Relaxed crystal structures

MnGa (Pmma), relaxed in r2SCAN:
{"group": "Pmma", "cell": {"a": 8.882, "b": 2.79, "c": 4.574}, "sites": [["Mn", "2a", 0, 0, 0], ["Mn", "2e", 0.25, 0, 0.3647], ["Ga", "2d", 0, 0.5, 0.5], ["Ga", "2f", 0.25, 0.5, 0.8708]]}

MnGa (I41/amd), relaxed in r2SCAN:
{"group": "I4_1/amd", "origin": 1, "cell": {"a": 3.65, "c": 8.458}, "sites": [["Mn", "4a", 0, 0, 0], ["Ga", "4b", 0, 0, 0.5]]}
